Relaxed structures: Pm-3m BaMoO3(100) on Pnma SrNbO3(010)

2 cells of BaMoO3(100) on 1 of SrNbO3(010), with [01-1] along [100]; the film is strained by −0.3% and −0.4% in the plane and +0.4% along its normal. The learned potential PET-MAD placed the film on the substrate, for up to three pairs of terminations. DFT then relaxed up to 6 Å on each side of the interface, with the rest of the substrate held and the rest of the film rigid, and the same atoms of each slab alone.

The interface (6 Ba, 6 Mo, 6 Nb, 36 O and 6 Sr atoms), relaxed in r2SCAN+rVV10:
60
Lattice="5.6759 0 0 0 5.6838 0 0 0 35.84" pbc="T T F"
Nb 5.648 0.024 6.932
O 1.391 1.431 6.858
O 4.231 1.425 6.861
Nb 2.81 2.834 6.932
O 1.398 4.272 6.966
O 4.234 4.267 6.963
Sr 5.636 2.855 8.752
Sr 2.797 5.68 8.752
O 5.674 0.112 8.87
O 2.835 2.727 8.869
O 1.26 4.108 10.777
O 4.098 4.42 10.774
Nb 2.837 2.849 10.877
Nb 5.674 5.68 10.878
O 1.567 1.271 10.994
O 4.404 1.574 10.995
Sr 2.891 0.001 12.903
Sr 0.054 2.847 12.903
O 2.818 2.997 12.896
O 5.656 5.535 12.897
O 1.583 1.258 14.794
O 4.42 1.591 14.794
Nb 2.837 2.851 14.93
Nb 5.675 5.682 14.93
O 1.242 4.092 14.965
O 4.08 4.441 14.966
O 0.002 0.08 16.872
O 2.84 2.77 16.872
Sr 2.824 0.002 17.061
Sr 5.662 2.849 17.06
O 1.413 4.268 18.813
O 4.251 4.268 18.813
Mo 5.67 0.014 18.895
O 1.412 1.427 18.865
O 4.25 1.425 18.865
Mo 2.832 2.838 18.895
Ba 2.831 0.004 20.921
Ba 5.669 2.849 20.921
O 2.83 2.861 20.92
O 5.669 5.675 20.92
Mo 5.669 0.005 22.936
O 1.411 1.427 22.921
O 4.249 1.426 22.921
Mo 2.831 2.849 22.936
O 1.412 4.269 22.928
O 4.25 4.268 22.928
Ba 2.829 0.004 24.923
O 5.67 0.007 24.925
O 2.832 2.849 24.925
Ba 5.667 2.846 24.923
Mo 5.668 0.005 26.964
O 1.412 1.425 26.983
O 4.25 1.426 26.982
Mo 2.83 2.847 26.964
O 1.412 4.268 26.982
O 4.25 4.267 26.983
Ba 2.833 0.006 28.905
Ba 5.671 2.848 28.905
O 5.668 0.002 28.98
O 2.83 2.843 28.98

The strained slab of Pm-3m BaMoO3(100) alone (6 Ba, 6 Mo and 18 O atoms), relaxed in r2SCAN+rVV10:
30
Lattice="5.6759 0 0 0 5.6838 0 0 0 24" pbc="T T F"
O 1.41 1.431 6.987
O 4.248 1.431 6.987
O 1.41 4.273 6.987
O 4.248 4.273 6.987
Mo 5.667 0.01 7.066
Mo 2.829 2.852 7.066
Ba 2.829 0.01 8.941
Ba 5.667 2.852 8.941
O 5.667 0.01 9.017
O 2.829 2.852 9.017
Mo 5.667 0.01 11.023
O 1.41 1.431 11.009
O 4.248 1.431 11.01
Mo 2.829 2.852 11.023
O 1.41 4.273 11.01
O 4.248 4.273 11.009
Ba 2.827 0.009 12.996
O 5.668 0.012 12.997
O 2.83 2.854 12.997
Ba 5.665 2.851 12.996
Mo 5.666 0.009 15.036
Mo 2.828 2.851 15.036
O 1.411 1.43 15.055
O 4.249 1.431 15.054
O 1.411 4.272 15.054
O 4.249 4.272 15.055
Ba 2.831 0.011 16.977
Ba 5.669 2.853 16.977
O 5.667 0.006 17.053
O 2.829 2.848 17.053

The interface (6 Ba, 6 Mo, 6 Nb, 36 O and 6 Sr atoms), relaxed in r2SCAN+rVV10:
60
Lattice="5.6759 0 0 0 5.6838 0 0 0 35.84" pbc="T T F"
O 0.062 0.276 6.832
O 2.923 2.554 6.832
Sr 2.696 0.089 6.991
Sr 5.523 2.749 6.992
O 1.268 4.12 8.665
O 4.104 4.405 8.67
Nb 2.821 2.851 8.817
Nb 5.66 5.675 8.817
O 1.55 1.28 9.007
O 4.391 1.563 9.016
O 2.805 3.05 10.835
O 5.65 5.47 10.836
Sr 2.918 0.006 10.89
Sr 0.081 2.835 10.893
O 1.549 1.291 12.692
O 4.388 1.546 12.689
Nb 2.844 2.852 12.865
O 1.284 4.122 12.934
O 4.122 4.399 12.937
Nb 0.006 5.671 12.864
O 0.029 0.109 14.822
O 2.861 2.704 14.821
Sr 2.82 0.021 15.025
Sr 5.659 2.841 15.028
O 4.233 4.285 16.647
O 1.378 1.466 16.744
O 1.409 4.288 16.71
O 4.23 1.425 16.765
Nb 0.001 0.007 16.953
Nb 2.835 2.834 16.953
O 2.605 0.235 18.945
Mo 3.999 1.677 18.888
O 5.441 3.074 18.936
Mo 1.163 4.517 18.88
O 5.415 0.249 18.964
O 2.585 3.106 18.967
Ba 1.151 1.687 20.888
Ba 3.991 4.529 20.89
O 3.964 1.716 20.965
O 1.123 4.555 20.96
O 2.558 0.279 22.959
O 5.394 0.281 22.952
Mo 3.976 1.702 22.956
O 2.555 3.123 22.952
O 5.397 3.121 22.96
Mo 1.137 4.543 22.955
Ba 1.136 1.699 24.932
O 3.977 1.702 24.934
O 1.139 4.544 24.934
Ba 3.974 4.541 24.932
O 2.557 0.279 26.992
O 5.395 0.279 26.991
Mo 3.975 1.7 26.973
O 2.557 3.121 26.991
O 5.395 3.12 26.992
Mo 1.137 4.542 26.973
Ba 1.14 1.701 28.914
Ba 3.978 4.543 28.914
O 3.975 1.697 28.989
O 1.137 4.539 28.989

The interface (6 Ba, 6 Mo, 6 Nb, 36 O and 6 Sr atoms), relaxed in r2SCAN+rVV10:
60
Lattice="5.6759 0 0 0 5.6838 0 0 0 35.84" pbc="T T F"
O 0.062 0.276 6.809
O 2.923 2.554 6.809
Sr 2.696 0.089 6.968
Sr 5.523 2.749 6.969
O 1.268 4.12 8.642
O 4.104 4.405 8.647
Nb 2.821 2.851 8.794
Nb 5.66 5.675 8.794
O 1.55 1.28 8.984
O 4.391 1.563 8.993
O 2.805 3.05 10.812
O 5.65 5.47 10.813
Sr 2.918 0.006 10.867
Sr 0.081 2.835 10.87
O 1.56 1.28 12.721
O 4.398 1.558 12.718
Nb 2.842 2.85 12.84
Nb 0.004 5.672 12.84
O 1.277 4.117 12.954
O 4.114 4.406 12.951
Sr 2.809 0.005 14.9
O 0.003 0.127 14.859
O 2.845 2.714 14.859
Sr 5.648 2.835 14.901
O 1.403 4.253 16.752
O 4.241 4.271 16.753
Nb 5.667 0.007 16.877
O 1.419 1.413 16.866
O 4.257 1.428 16.867
Nb 2.829 2.834 16.877
O 2.83 2.875 18.88
O 5.669 5.651 18.88
Ba 2.831 0.004 19.017
Ba 5.669 2.838 19.017
O 1.412 1.422 20.935
O 4.25 1.421 20.935
Mo 2.832 2.846 20.966
O 1.413 4.264 20.951
O 4.251 4.263 20.951
Mo 5.67 5.681 20.965
Ba 2.832 0.002 22.979
O 5.67 0.004 22.986
O 2.832 2.839 22.986
Ba 5.67 2.841 22.979
Mo 5.67 0 24.961
O 1.414 1.421 24.975
O 4.252 1.422 24.974
Mo 2.832 2.842 24.961
O 1.414 4.264 24.974
O 4.252 4.262 24.975
O 2.833 2.839 26.997
O 5.671 5.681 26.997
Ba 2.832 0.001 27.058
Ba 5.67 2.843 27.058
Mo 5.674 0.002 28.934
Mo 2.836 2.844 28.934
O 1.412 1.419 29.019
O 4.252 1.423 29.02
O 1.414 4.265 29.02
O 4.25 4.261 29.019

The strained slab of Pm-3m BaMoO3(100) alone (6 Ba, 6 Mo and 18 O atoms), relaxed in r2SCAN+rVV10:
30
Lattice="5.6759 0 0 0 5.6838 0 0 0 24" pbc="T T F"
Ba 2.831 0.004 7.043
O 5.668 0.002 6.976
O 2.83 2.844 6.976
Ba 5.669 2.846 7.043
Mo 5.668 0.003 8.977
O 1.411 1.424 8.974
O 4.25 1.424 8.973
Mo 2.83 2.845 8.977
O 1.412 4.266 8.973
O 4.249 4.266 8.974
Ba 2.83 0.003 11.026
O 5.668 0.004 11.02
O 2.83 2.846 11.02
Ba 5.668 2.845 11.026
Mo 5.668 0.004 12.993
O 1.413 1.424 13.007
O 4.25 1.426 13.005
Mo 2.83 2.846 12.993
O 1.412 4.268 13.005
O 4.25 4.266 13.007
O 5.669 0.001 15.029
O 2.831 2.843 15.029
Ba 2.83 0.004 15.089
Ba 5.668 2.846 15.089
Mo 5.672 0.006 16.966
Mo 2.834 2.848 16.966
O 1.411 1.423 17.051
O 4.25 1.426 17.052
O 1.413 4.268 17.052
O 4.248 4.265 17.051
